Relaxed structures from a DFT study of Mo(CH3NCH2) adsorbed on Mo(110)

They can include metastable forms and reference structures, such as a clean host or a free molecule. Learned potentials proposed many of the starting structures, and made any amorphous part.

A slab (C2H5Mo65N), relaxed in rev-vdW-DF2 with the first 32 atoms held:
73
Lattice="10.9074 0 0 -3.6358 10.2836 0 0 0 25" pbc="T T F"
Mo 0 0 6
Mo 2.727 0 6
Mo 5.454 0 6
Mo 8.181 0 6
Mo -0.909 2.571 6
Mo 1.818 2.571 6
Mo 4.545 2.571 6
Mo 7.272 2.571 6
Mo -1.818 5.142 6
Mo 0.909 5.142 6
Mo 3.636 5.142 6
Mo 6.363 5.142 6
Mo -2.727 7.713 6
Mo 0 7.713 6
Mo 2.727 7.713 6
Mo 5.454 7.713 6
Mo 0.909 1.285 8.226
Mo 3.636 1.285 8.226
Mo 6.363 1.285 8.226
Mo 9.089 1.285 8.226
Mo 0 3.856 8.226
Mo 2.727 3.856 8.226
Mo 5.454 3.856 8.226
Mo 8.181 3.856 8.226
Mo -0.909 6.427 8.226
Mo 1.818 6.427 8.226
Mo 4.545 6.427 8.226
Mo 7.272 6.427 8.226
Mo -1.818 8.998 8.226
Mo 0.909 8.998 8.226
Mo 3.636 8.998 8.226
Mo 6.363 8.998 8.226
Mo -1.8 5.16 10.442
Mo 1.801 10.258 10.44
Mo 0.003 0.003 10.456
Mo -0.903 2.581 10.463
Mo 1.823 2.568 10.47
Mo 4.548 2.557 10.475
Mo 7.265 2.582 10.455
Mo 0.911 5.145 10.451
Mo 3.643 5.134 10.472
Mo 6.381 5.151 10.462
Mo 0 7.712 10.469
Mo 2.728 7.706 10.46
Mo 5.451 7.712 10.456
Mo 8.176 7.718 10.471
Mo -0.914 10.274 10.455
Mo 4.544 10.275 10.465
Mo 9.163 1.24 12.64
Mo 0.884 1.29 12.611
Mo 3.67 1.295 12.65
Mo 0.015 3.828 12.631
Mo 2.659 3.897 12.62
Mo -0.917 6.405 12.58
Mo 1.808 6.436 12.608
Mo 4.534 6.438 12.609
Mo 7.256 6.446 12.605
Mo -1.809 9.014 12.595
Mo 0.925 9.018 12.589
Mo 3.673 8.969 12.621
Mo 6.364 9.008 12.625
Mo 6.424 1.254 12.652
Mo 8.169 3.846 12.654
Mo 5.393 3.904 12.763
C 3.963 2.97 14.389
Mo 7.068 2.627 14.464
H 3.86 1.875 14.693
H 3.07 3.511 14.811
N 5.194 3.541 14.879
H 4.277 5.322 15.608
C 5.05 4.588 15.903
H 6.003 5.123 16.013
H 4.77 4.135 16.87

A slab (C2H5Mo65N), relaxed in rev-vdW-DF2 with the first 32 atoms held:
73
Lattice="10.9074 0 0 -3.6358 10.2836 0 0 0 25" pbc="T T F"
Mo 0 0 6
Mo 2.727 0 6
Mo 5.454 0 6
Mo 8.181 0 6
Mo -0.909 2.571 6
Mo 1.818 2.571 6
Mo 4.545 2.571 6
Mo 7.272 2.571 6
Mo -1.818 5.142 6
Mo 0.909 5.142 6
Mo 3.636 5.142 6
Mo 6.363 5.142 6
Mo -2.727 7.713 6
Mo 0 7.713 6
Mo 2.727 7.713 6
Mo 5.454 7.713 6
Mo 0.909 1.285 8.226
Mo 3.636 1.285 8.226
Mo 6.363 1.285 8.226
Mo 9.089 1.285 8.226
Mo 0 3.856 8.226
Mo 2.727 3.856 8.226
Mo 5.454 3.856 8.226
Mo 8.181 3.856 8.226
Mo -0.909 6.427 8.226
Mo 1.818 6.427 8.226
Mo 4.545 6.427 8.226
Mo 7.272 6.427 8.226
Mo -1.818 8.998 8.226
Mo 0.909 8.998 8.226
Mo 3.636 8.998 8.226
Mo 6.363 8.998 8.226
Mo 2.75 0.029 10.444
Mo 5.452 7.685 10.45
Mo 8.164 7.723 10.426
Mo 0.024 0.016 10.452
Mo 5.458 0.001 10.456
Mo 8.177 0.003 10.46
Mo -0.904 2.57 10.462
Mo 1.819 2.583 10.466
Mo 4.554 2.569 10.472
Mo 7.277 2.566 10.466
Mo 0.908 5.144 10.457
Mo 3.636 5.138 10.476
Mo 6.353 5.121 10.455
Mo -1.823 5.155 10.474
Mo 0.001 7.711 10.469
Mo 2.722 7.716 10.455
Mo 0.897 1.247 12.637
Mo 3.63 1.27 12.589
Mo 6.376 1.294 12.616
Mo 9.073 1.302 12.646
Mo 8.254 3.801 12.595
Mo 0.008 3.858 12.626
Mo 2.705 3.855 12.59
Mo 5.503 3.865 12.63
Mo -0.869 6.416 12.621
Mo 1.817 6.426 12.617
Mo 4.521 6.459 12.61
Mo -1.809 8.981 12.629
Mo 0.934 8.986 12.617
Mo 3.572 9.017 12.626
Mo 6.277 9.056 12.638
Mo 7.306 6.414 12.724
C 5.789 5.695 14.417
Mo 7.565 8.305 14.489
H 5.667 4.645 14.801
N 7.064 6.247 14.836
H 4.911 6.292 14.804
H 7.89 4.368 15.4
C 7.825 5.413 15.77
H 8.849 5.8 15.863
H 7.34 5.406 16.763

A slab (C2H5Mo65N), relaxed in rev-vdW-DF2 with the first 32 atoms held:
73
Lattice="10.9074 0 0 -3.6358 10.2836 0 0 0 25" pbc="T T F"
Mo 0 0 6
Mo 2.727 0 6
Mo 5.454 0 6
Mo 8.181 0 6
Mo -0.909 2.571 6
Mo 1.818 2.571 6
Mo 4.545 2.571 6
Mo 7.272 2.571 6
Mo -1.818 5.142 6
Mo 0.909 5.142 6
Mo 3.636 5.142 6
Mo 6.363 5.142 6
Mo -2.727 7.713 6
Mo 0 7.713 6
Mo 2.727 7.713 6
Mo 5.454 7.713 6
Mo 0.909 1.285 8.226
Mo 3.636 1.285 8.226
Mo 6.363 1.285 8.226
Mo 9.089 1.285 8.226
Mo 0 3.856 8.226
Mo 2.727 3.856 8.226
Mo 5.454 3.856 8.226
Mo 8.181 3.856 8.226
Mo -0.909 6.427 8.226
Mo 1.818 6.427 8.226
Mo 4.545 6.427 8.226
Mo 7.272 6.427 8.226
Mo -1.818 8.998 8.226
Mo 0.909 8.998 8.226
Mo 3.636 8.998 8.226
Mo 6.363 8.998 8.226
Mo 9.989 2.541 10.435
Mo 1.798 2.563 10.448
Mo 3.662 5.166 10.432
Mo 2.719 0.008 10.479
Mo 5.45 0.001 10.457
Mo 4.554 2.578 10.462
Mo 7.264 2.571 10.452
Mo 6.369 5.145 10.456
Mo 0.935 5.152 10.46
Mo 9.081 5.154 10.451
Mo -2.719 7.708 10.468
Mo 0.001 7.71 10.471
Mo 2.728 7.719 10.458
Mo 5.464 7.722 10.474
Mo -3.626 10.268 10.469
Mo 4.539 10.28 10.463
Mo 3.691 1.221 12.638
Mo 6.353 1.259 12.621
Mo 9.071 1.29 12.573
Mo 5.488 3.838 12.618
Mo -0.127 3.886 12.591
Mo 2.765 3.867 12.643
Mo 8.108 3.868 12.615
Mo 1.81 6.409 12.642
Mo 4.553 6.403 12.581
Mo 7.296 6.439 12.618
Mo 0.952 8.949 12.613
Mo -1.774 8.987 12.643
Mo 3.628 8.986 12.603
Mo 6.363 9.014 12.59
Mo -0.919 6.452 12.654
Mo 0.914 1.339 12.767
C 2.195 0.57 14.459
Mo 1.293 3.52 14.477
H 3.246 0.907 14.722
N 1.186 1.478 14.93
H -1.558 9.821 14.874
H 7.191 10.206 15.638
C 0.242 0.941 15.92
H 10.259 1.583 15.963
H 0.719 0.909 16.915
